Relaxed structures from a DFT study of interstitial O at the 1/2⟨111⟩ edge dislocation in Mo (Im-3m)

They can include metastable forms and reference structures, such as a clean host or a free molecule. Learned potentials proposed many of the starting structures, and made any amorphous part.

The defect in the dipole's cell (Mo609O), relaxed in PBEsol with the first 424 atoms held:
610
Lattice="39.4671 0 0 0.48 30.9928 -2.5555 0 0 7.6665" pbc="T T T"
Mo 0.737 15.525 -1.279
Mo 19.166 15.548 -1.276
Mo 3.352 15.666 -1.283
Mo 16.553 15.688 -1.271
Mo 5.978 15.79 -1.285
Mo 13.926 15.808 -1.269
Mo 8.623 15.868 -1.281
Mo 11.278 15.875 -1.274
Mo 19.305 20.083 -1.265
Mo 3.249 20.169 -1.292
Mo 16.651 20.191 -1.264
Mo 5.921 20.255 -1.288
Mo 8.605 20.305 -1.281
Mo 11.294 20.31 -1.274
Mo 13.979 20.27 -1.267
Mo 19.516 24.539 -1.283
Mo 3.116 24.606 -1.279
Mo 16.776 24.633 -1.279
Mo 5.853 24.684 -1.278
Mo 8.585 24.732 -1.278
Mo 11.314 24.739 -1.277
Mo 14.043 24.704 -1.277
Mo 19.711 28.874 -1.284
Mo 2.982 28.958 -1.275
Mo 16.897 29.002 -1.282
Mo 5.782 29.067 -1.276
Mo 8.563 29.141 -1.276
Mo 14.105 29.103 -1.283
Mo 11.332 29.156 -1.281
Mo 7.921 9.15 -0.061
Mo 0.536 0.027 -0.001
Mo 17.433 0.123 -0.001
Mo 3.369 0.162 -0.002
Mo 6.193 0.287 -0.003
Mo 14.602 0.259 -0.001
Mo 8.998 0.365 -0.001
Mo 11.792 0.355 -0.001
Mo 26 4.092 0.002
Mo 28.751 4.053 -0.001
Mo 31.499 4.063 -0.003
Mo 34.255 4.121 -0.004
Mo 23.237 4.174 0.003
Mo 37.024 4.211 -0.005
Mo 0.342 4.321 -0.009
Mo 20.457 4.281 0.006
Mo 3.151 4.448 -0.015
Mo 17.654 4.41 0.012
Mo 6.005 4.602 -0.018
Mo 14.806 4.567 0.015
Mo 11.882 4.737 0
Mo 8.942 4.756 -0.001
Mo 26.061 8.509 -0.007
Mo 28.769 8.474 -0.003
Mo 31.477 8.481 0.001
Mo 34.185 8.527 0.005
Mo 23.36 8.578 -0.009
Mo 36.887 8.604 0.007
Mo 20.668 8.673 -0.008
Mo 39.581 8.703 0.005
Mo 2.783 8.817 0
Mo 17.996 8.785 -0.003
Mo 15.368 8.926 0.015
Mo 5.402 8.957 -0.021
Mo 10.372 9.237 0.008
Mo 26.12 12.958 -0.013
Mo 34.122 12.977 0.009
Mo 23.472 13.054 -0.015
Mo 36.768 13.08 0.011
Mo 20.845 13.179 -0.012
Mo 39.395 13.207 0.009
Mo 2.541 13.349 0.006
Mo 18.233 13.32 -0.008
Mo 5.145 13.5 0.004
Mo 15.631 13.474 -0.004
Mo 7.76 13.626 0.002
Mo 13.021 13.609 -0.001
Mo 10.391 13.67 0
Mo 20.969 17.727 0.007
Mo 2.426 17.883 -0.013
Mo 18.353 17.864 0.012
Mo 5.066 17.995 -0.012
Mo 15.719 17.981 0.014
Mo 7.724 18.072 -0.007
Mo 10.396 18.096 0.002
Mo 13.065 18.064 0.01
Mo 2.286 22.367 -0.008
Mo 15.813 22.448 0.007
Mo 18.508 22.36 0.006
Mo 4.986 22.452 -0.007
Mo 7.693 22.509 -0.004
Mo 10.401 22.529 0.001
Mo 13.109 22.507 0.004
Mo 2.124 26.756 0.004
Mo 18.688 26.756 -0.007
Mo 4.898 26.854 0.002
Mo 7.657 26.924 0.001
Mo 10.407 26.95 0
Mo 13.156 26.926 -0.003
Mo 15.914 26.857 -0.004
Mo 21.696 30.924 -0.001
Mo 12.836 9.119 0.058
Mo 4.847 6.682 1.25
Mo 7.726 6.818 1.226
Mo 22.242 2.038 1.281
Mo 36.157 2.006 1.274
Mo 38.969 2.127 1.272
Mo 19.421 2.17 1.283
Mo 2.33 2.26 1.269
Mo 16.58 2.319 1.285
Mo 5.179 2.408 1.269
Mo 8.033 2.543 1.271
Mo 13.721 2.477 1.281
Mo 10.875 2.571 1.279
Mo 25.12 6.316 1.276
Mo 27.85 6.268 1.276
Mo 30.578 6.262 1.276
Mo 33.309 6.298 1.277
Mo 22.385 6.396 1.278
Mo 36.044 6.367 1.277
Mo 19.643 6.496 1.283
Mo 38.785 6.46 1.275
Mo 2.066 6.567 1.267
Mo 16.886 6.612 1.296
Mo 14.068 6.742 1.31
Mo 11.056 6.852 1.3
Mo 27.882 10.699 1.27
Mo 30.571 10.69 1.277
Mo 33.258 10.725 1.284
Mo 22.534 10.842 1.262
Mo 25.2 10.752 1.264
Mo 35.934 10.801 1.29
Mo 38.594 10.906 1.29
Mo 1.764 11.03 1.288
Mo 19.887 10.957 1.265
Mo 17.268 11.093 1.27
Mo 4.369 11.178 1.281
Mo 14.681 11.264 1.281
Mo 6.945 11.353 1.271
Mo 12.107 11.42 1.286
Mo 9.524 11.462 1.274
Mo 22.646 15.356 1.27
Mo 38.463 15.43 1.279
Mo 20.036 15.499 1.276
Mo 1.608 15.573 1.275
Mo 17.425 15.642 1.284
Mo 4.225 15.71 1.271
Mo 6.857 15.822 1.271
Mo 14.804 15.772 1.287
Mo 9.509 15.879 1.276
Mo 12.163 15.86 1.284
Mo 20.184 20.042 1.288
Mo 4.138 20.201 1.263
Mo 14.872 20.248 1.29
Mo 17.538 20.157 1.291
Mo 6.814 20.276 1.27
Mo 9.502 20.311 1.276
Mo 12.19 20.302 1.284
Mo 4.029 24.635 1.277
Mo 17.689 24.604 1.276
Mo 6.765 24.704 1.276
Mo 9.495 24.739 1.278
Mo 12.223 24.732 1.278
Mo 14.953 24.684 1.278
Mo 20.653 28.828 1.27
Mo 1.106 28.876 1.282
Mo 3.917 28.997 1.28
Mo 17.833 28.961 1.272
Mo 6.712 29.097 1.28
Mo 12.255 29.145 1.275
Mo 15.033 29.074 1.272
Mo 9.486 29.154 1.278
Mo 37.95 4.246 2.55
Mo 1.275 4.361 2.545
Mo 4.096 4.495 2.539
Mo 6.971 4.659 2.537
Mo 26.964 8.493 2.55
Mo 21.564 8.639 2.547
Mo 24.26 8.552 2.547
Mo 6.254 9.014 2.521
Mo 8.748 9.203 2.507
Mo 27.007 12.936 2.544
Mo 24.353 13.019 2.54
Mo 21.718 13.135 2.542
Mo 19.102 13.271 2.546
Mo 0.676 17.796 2.544
Mo 3.303 17.923 2.542
Mo 5.95 18.025 2.544
Mo 3.185 22.398 2.547
Mo 5.887 22.475 2.549
Mo 19.617 26.718 2.547
Mo 1.48 0.072 2.554
Mo 18.378 0.075 2.554
Mo 4.312 0.206 2.554
Mo 15.544 0.216 2.554
Mo 7.13 0.321 2.553
Mo 12.727 0.331 2.556
Mo 9.93 0.373 2.554
Mo 24.16 4.143 2.558
Mo 26.917 4.074 2.557
Mo 29.666 4.051 2.554
Mo 32.417 4.078 2.552
Mo 35.176 4.148 2.552
Mo 21.386 4.243 2.561
Mo 18.592 4.365 2.566
Mo 15.761 4.51 2.57
Mo 12.871 4.684 2.567
Mo 9.923 4.78 2.555
Mo 29.671 8.472 2.554
Mo 32.38 8.492 2.558
Mo 35.087 8.55 2.561
Mo 37.787 8.635 2.562
Mo 1.008 8.739 2.56
Mo 18.882 8.746 2.551
Mo 3.665 8.86 2.552
Mo 16.235 8.876 2.562
Mo 13.665 9.045 2.599
Mo 11.18 9.222 2.593
Mo 35.006 13.008 2.566
Mo 37.646 13.12 2.566
Mo 0.801 13.253 2.564
Mo 3.409 13.399 2.561
Mo 16.498 13.422 2.551
Mo 6.015 13.547 2.559
Mo 13.892 13.569 2.553
Mo 8.635 13.652 2.557
Mo 11.269 13.661 2.556
Mo 19.227 17.82 2.566
Mo 16.6 17.945 2.569
Mo 13.952 18.041 2.567
Mo 8.614 18.086 2.55
Mo 11.287 18.092 2.56
Mo 19.405 22.326 2.561
Mo 16.712 22.421 2.562
Mo 8.596 22.52 2.553
Mo 11.304 22.526 2.557
Mo 14.012 22.491 2.56
Mo 3.05 26.791 2.558
Mo 16.837 26.826 2.55
Mo 5.819 26.882 2.557
Mo 8.574 26.938 2.556
Mo 11.323 26.948 2.554
Mo 14.074 26.907 2.552
Mo 22.642 30.876 2.555
Mo 39.539 30.976 2.555
Mo 23.177 1.997 3.836
Mo 37.092 2.045 3.829
Mo 20.364 2.124 3.837
Mo 0.443 2.17 3.827
Mo 3.277 2.308 3.824
Mo 17.53 2.267 3.84
Mo 14.674 2.425 3.839
Mo 6.132 2.458 3.825
Mo 8.98 2.568 3.826
Mo 11.822 2.555 3.837
Mo 26.031 6.296 3.831
Mo 28.759 6.262 3.831
Mo 31.488 6.269 3.831
Mo 34.22 6.318 3.832
Mo 23.297 6.366 3.832
Mo 36.957 6.397 3.832
Mo 0.233 6.494 3.828
Mo 20.558 6.461 3.835
Mo 2.987 6.605 3.816
Mo 17.809 6.572 3.845
Mo 5.788 6.724 3.801
Mo 8.73 6.847 3.791
Mo 26.093 10.73 3.821
Mo 28.778 10.691 3.827
Mo 31.467 10.697 3.834
Mo 34.152 10.747 3.842
Mo 23.421 10.809 3.817
Mo 36.823 10.834 3.845
Mo 20.767 10.916 3.819
Mo 39.476 10.945 3.845
Mo 18.138 11.045 3.824
Mo 2.636 11.076 3.842
Mo 5.231 11.236 3.833
Mo 15.54 11.203 3.832
Mo 7.805 11.399 3.826
Mo 12.967 11.376 3.841
Mo 10.387 11.468 3.835
Mo 23.518 15.311 3.824
Mo 20.905 15.451 3.829
Mo 39.334 15.478 3.833
Mo 2.48 15.62 3.828
Mo 18.296 15.595 3.837
Mo 15.679 15.732 3.841
Mo 5.101 15.752 3.825
Mo 7.739 15.848 3.828
Mo 13.045 15.837 3.841
Mo 10.394 15.881 3.835
Mo 2.362 20.134 3.819
Mo 18.423 20.121 3.846
Mo 5.028 20.23 3.821
Mo 15.762 20.221 3.846
Mo 7.709 20.293 3.827
Mo 10.398 20.313 3.834
Mo 13.085 20.288 3.841
Mo 2.202 24.575 3.833
Mo 18.602 24.572 3.83
Mo 4.942 24.661 3.832
Mo 7.675 24.72 3.832
Mo 10.405 24.741 3.833
Mo 13.133 24.72 3.833
Mo 15.864 24.66 3.832
Mo 2.045 28.918 3.836
Mo 18.771 28.919 3.827
Mo 4.851 29.034 3.835
Mo 15.964 29.04 3.828
Mo 7.638 29.122 3.835
Mo 13.179 29.128 3.829
Mo 10.409 29.159 3.832
Mo 15.018 6.695 3.86
Mo 12.106 6.833 3.881
Mo 19.324 0.027 5.11
Mo 2.425 0.117 5.11
Mo 5.254 0.248 5.109
Mo 16.488 0.17 5.109
Mo 8.065 0.348 5.109
Mo 13.663 0.298 5.111
Mo 10.86 0.369 5.109
Mo 25.081 4.116 5.113
Mo 27.834 4.061 5.111
Mo 30.582 4.054 5.108
Mo 33.335 4.097 5.107
Mo 22.313 4.207 5.115
Mo 36.099 4.179 5.106
Mo 19.526 4.322 5.119
Mo 38.878 4.283 5.103
Mo 2.211 4.403 5.099
Mo 5.047 4.546 5.093
Mo 16.71 4.458 5.126
Mo 13.843 4.626 5.127
Mo 7.948 4.712 5.099
Mo 10.895 4.772 5.108
Mo 25.16 8.528 5.103
Mo 27.866 8.482 5.106
Mo 30.574 8.474 5.11
Mo 33.283 8.508 5.114
Mo 22.462 8.607 5.102
Mo 35.988 8.576 5.117
Mo 19.774 8.708 5.104
Mo 38.685 8.668 5.117
Mo 1.898 8.776 5.114
Mo 17.114 8.829 5.112
Mo 4.54 8.907 5.101
Mo 14.512 8.981 5.139
Mo 7.095 9.082 5.061
Mo 9.574 9.234 5.087
Mo 27.895 12.919 5.101
Mo 25.235 12.986 5.096
Mo 35.888 13.042 5.121
Mo 22.594 13.093 5.096
Mo 19.972 13.224 5.099
Mo 38.521 13.163 5.121
Mo 1.672 13.3 5.119
Mo 4.277 13.45 5.115
Mo 17.365 13.37 5.104
Mo 14.762 13.523 5.107
Mo 6.886 13.59 5.114
Mo 12.146 13.64 5.111
Mo 9.513 13.667 5.112
Mo 1.55 17.84 5.099
Mo 20.099 17.774 5.12
Mo 17.478 17.906 5.124
Mo 4.184 17.96 5.098
Mo 14.837 18.013 5.123
Mo 6.836 18.051 5.101
Mo 9.504 18.094 5.109
Mo 12.177 18.081 5.118
Mo 4.085 22.426 5.103
Mo 17.611 22.392 5.118
Mo 6.79 22.494 5.105
Mo 9.499 22.527 5.11
Mo 12.207 22.519 5.113
Mo 14.913 22.471 5.117
Mo 3.974 26.824 5.113
Mo 17.761 26.792 5.105
Mo 6.739 26.905 5.112
Mo 9.491 26.947 5.111
Mo 12.239 26.94 5.108
Mo 14.993 26.884 5.107
Mo 20.75 30.972 5.11
Mo 12.011 9.179 5.168
Mo 6.746 6.771 6.35
Mo 24.11 1.959 6.391
Mo 21.304 2.08 6.392
Mo 38.03 2.085 6.383
Mo 1.385 2.214 6.382
Mo 18.477 2.218 6.394
Mo 4.227 2.357 6.38
Mo 15.628 2.372 6.396
Mo 7.084 2.505 6.384
Mo 12.77 2.521 6.391
Mo 9.927 2.575 6.386
Mo 24.209 6.34 6.387
Mo 26.94 6.28 6.386
Mo 29.668 6.26 6.387
Mo 32.398 6.281 6.387
Mo 35.132 6.341 6.387
Mo 21.472 6.427 6.389
Mo 37.871 6.428 6.387
Mo 1.149 6.53 6.381
Mo 18.727 6.533 6.397
Mo 3.913 6.644 6.367
Mo 15.956 6.653 6.412
Mo 13.098 6.794 6.433
Mo 9.837 6.851 6.375
Mo 26.987 10.712 6.378
Mo 29.674 10.688 6.385
Mo 32.363 10.709 6.392
Mo 24.31 10.779 6.374
Mo 35.044 10.772 6.399
Mo 21.649 10.878 6.373
Mo 37.71 10.868 6.401
Mo 0.888 10.987 6.401
Mo 19.011 11 6.377
Mo 3.505 11.125 6.396
Mo 16.403 11.146 6.383
Mo 6.089 11.297 6.385
Mo 13.826 11.325 6.396
Mo 8.665 11.438 6.381
Mo 11.248 11.452 6.396
Mo 21.775 15.403 6.383
Mo 29.681 19.507 -1.29
Mo 27.102 19.621 -1.288
Mo 32.277 19.589 -1.278
Mo 24.533 19.8 -1.274
Mo 34.85 19.757 -1.288
Mo 37.444 19.923 -1.293
Mo 21.935 19.954 -1.268
Mo 0.599 20.056 -1.295
Mo 31.288 24.149 -1.255
Mo 27.909 24.177 -1.286
Mo 25.04 24.308 -1.298
Mo 34.303 24.273 -1.255
Mo 22.259 24.427 -1.286
Mo 37.095 24.398 -1.27
Mo 0.377 24.509 -1.277
Mo 31.088 28.437 -1.272
Mo 28.24 28.466 -1.273
Mo 33.941 28.545 -1.278
Mo 25.387 28.588 -1.281
Mo 22.539 28.734 -1.283
Mo 36.8 28.697 -1.273
Mo 39.632 28.833 -1.274
Mo 28.9 21.766 -0.078
Mo 28.785 12.906 -0.007
Mo 31.459 12.913 0.002
Mo 28.801 17.331 -0.005
Mo 31.441 17.339 -0.005
Mo 26.178 17.432 -0.002
Mo 34.062 17.448 -0.009
Mo 23.574 17.577 0.003
Mo 36.667 17.599 -0.01
Mo 39.273 17.748 -0.012
Mo 31.348 21.74 -0.008
Mo 26.412 21.957 -0.037
Mo 33.837 21.976 0.012
Mo 23.838 22.127 -0.003
Mo 36.419 22.139 -0.006
Mo 21.19 22.252 0.004
Mo 39.07 22.263 -0.01
Mo 30.149 26.232 0.019
Mo 27.17 26.344 -0.003
Mo 33.102 26.351 -0.002
Mo 24.302 26.496 -0.009
Mo 35.985 26.512 0.008
Mo 21.477 26.635 -0.01
Mo 38.803 26.642 0.006
Mo 30.146 30.63 0.002
Mo 27.344 30.677 0
Mo 32.943 30.679 0
Mo 24.527 30.788 0
Mo 35.762 30.796 0
Mo 38.595 30.932 -0.001
Mo 28.894 24.136 1.24
Mo 30.588 1.848 1.276
Mo 25.04 1.929 1.281
Mo 27.82 1.857 1.28
Mo 33.362 1.904 1.275
Mo 27.907 15.137 1.268
Mo 30.564 15.117 1.275
Mo 25.266 15.225 1.267
Mo 33.217 15.176 1.282
Mo 35.848 15.29 1.283
Mo 30.547 19.521 1.272
Mo 27.965 19.577 1.264
Mo 33.134 19.649 1.282
Mo 25.392 19.739 1.276
Mo 35.71 19.82 1.264
Mo 22.803 19.904 1.285
Mo 38.316 19.97 1.262
Mo 1.48 20.096 1.262
Mo 32.464 24.162 1.257
Mo 25.987 24.263 1.257
Mo 35.253 24.324 1.287
Mo 23.177 24.387 1.264
Mo 38.014 24.437 1.286
Mo 1.29 24.542 1.277
Mo 20.428 24.502 1.274
Mo 29.185 28.435 1.276
Mo 26.343 28.536 1.28
Mo 32.034 28.451 1.287
Mo 34.894 28.594 1.282
Mo 23.488 28.685 1.272
Mo 37.746 28.744 1.283
O 30.687 23.537 2.232
Mo 29.68 17.322 2.55
Mo 32.316 17.371 2.547
Mo 34.93 17.499 2.546
Mo 37.534 17.651 2.545
Mo 29.686 21.715 2.513
Mo 27.227 21.887 2.499
Mo 24.698 22.073 2.544
Mo 37.3 22.183 2.547
Mo 0.497 22.299 2.546
Mo 25.251 26.445 2.546
Mo 22.414 26.592 2.545
Mo 29.676 12.902 2.551
Mo 32.348 12.928 2.561
Mo 27.048 17.385 2.552
Mo 24.442 17.527 2.557
Mo 21.839 17.679 2.562
Mo 32.174 21.845 2.584
Mo 34.69 22.038 2.557
Mo 22.075 22.212 2.56
Mo 28.165 26.275 2.563
Mo 31.135 26.281 2.567
Mo 34.069 26.396 2.565
Mo 36.928 26.558 2.566
Mo 39.734 26.683 2.561
Mo 28.281 30.65 2.557
Mo 31.076 30.634 2.555
Mo 25.468 30.746 2.556
Mo 33.879 30.711 2.556
Mo 36.706 30.84 2.555
Mo 28.743 1.846 3.835
Mo 25.969 1.9 3.837
Mo 31.512 1.861 3.831
Mo 34.292 1.935 3.831
Mo 28.793 15.122 3.827
Mo 31.449 15.127 3.832
Mo 26.145 15.191 3.822
Mo 34.095 15.21 3.839
Mo 36.721 15.335 3.837
Mo 28.817 19.525 3.826
Mo 31.41 19.546 3.827
Mo 26.247 19.679 3.828
Mo 33.991 19.701 3.827
Mo 23.669 19.854 3.841
Mo 36.576 19.872 3.818
Mo 21.061 19.998 3.844
Mo 39.188 20.014 3.817
Mo 26.938 24.221 3.8
Mo 24.103 24.348 3.816
Mo 36.166 24.359 3.845
Mo 21.343 24.465 3.827
Mo 38.931 24.472 3.835
Mo 30.148 28.425 3.832
Mo 27.293 28.494 3.834
Mo 32.992 28.493 3.841
Mo 24.436 28.635 3.83
Mo 35.847 28.644 3.835
Mo 21.593 28.783 3.826
Mo 38.691 28.79 3.838
Mo 33.383 24.222 3.883
Mo 29.985 24.118 4.067
Mo 28.08 21.83 5.035
Mo 30.568 12.905 5.11
Mo 33.236 12.948 5.118
Mo 30.563 17.323 5.107
Mo 27.924 17.353 5.108
Mo 33.191 17.402 5.102
Mo 25.309 17.476 5.111
Mo 35.799 17.55 5.101
Mo 22.707 17.629 5.116
Mo 38.403 17.7 5.1
Mo 30.524 21.722 5.116
Mo 33.003 21.913 5.13
Mo 25.568 22.026 5.089
Mo 35.549 22.088 5.108
Mo 22.96 22.171 5.113
Mo 38.183 22.226 5.101
Mo 1.391 22.333 5.102
Mo 20.298 22.289 5.117
Mo 32.104 26.268 5.106
Mo 26.209 26.388 5.105
Mo 23.354 26.545 5.099
Mo 35.034 26.463 5.126
Mo 37.865 26.599 5.118
Mo 1.197 26.721 5.115
Mo 20.546 26.678 5.102
Mo 29.214 30.635 5.112
Mo 26.406 30.71 5.111
Mo 32.008 30.653 5.111
Mo 23.582 30.833 5.111
Mo 34.821 30.754 5.112
Mo 37.649 30.885 5.11
Mo 29.135 26.269 5.156
Mo 29.666 1.844 6.389
Mo 26.895 1.875 6.392
Mo 32.436 1.878 6.386
Mo 35.222 1.968 6.385
Mo 29.678 15.114 6.384
Mo 32.333 15.149 6.391
Mo 27.024 15.16 6.379
Mo 34.973 15.247 6.393
Mo 24.392 15.267 6.379
Mo 37.593 15.382 6.391
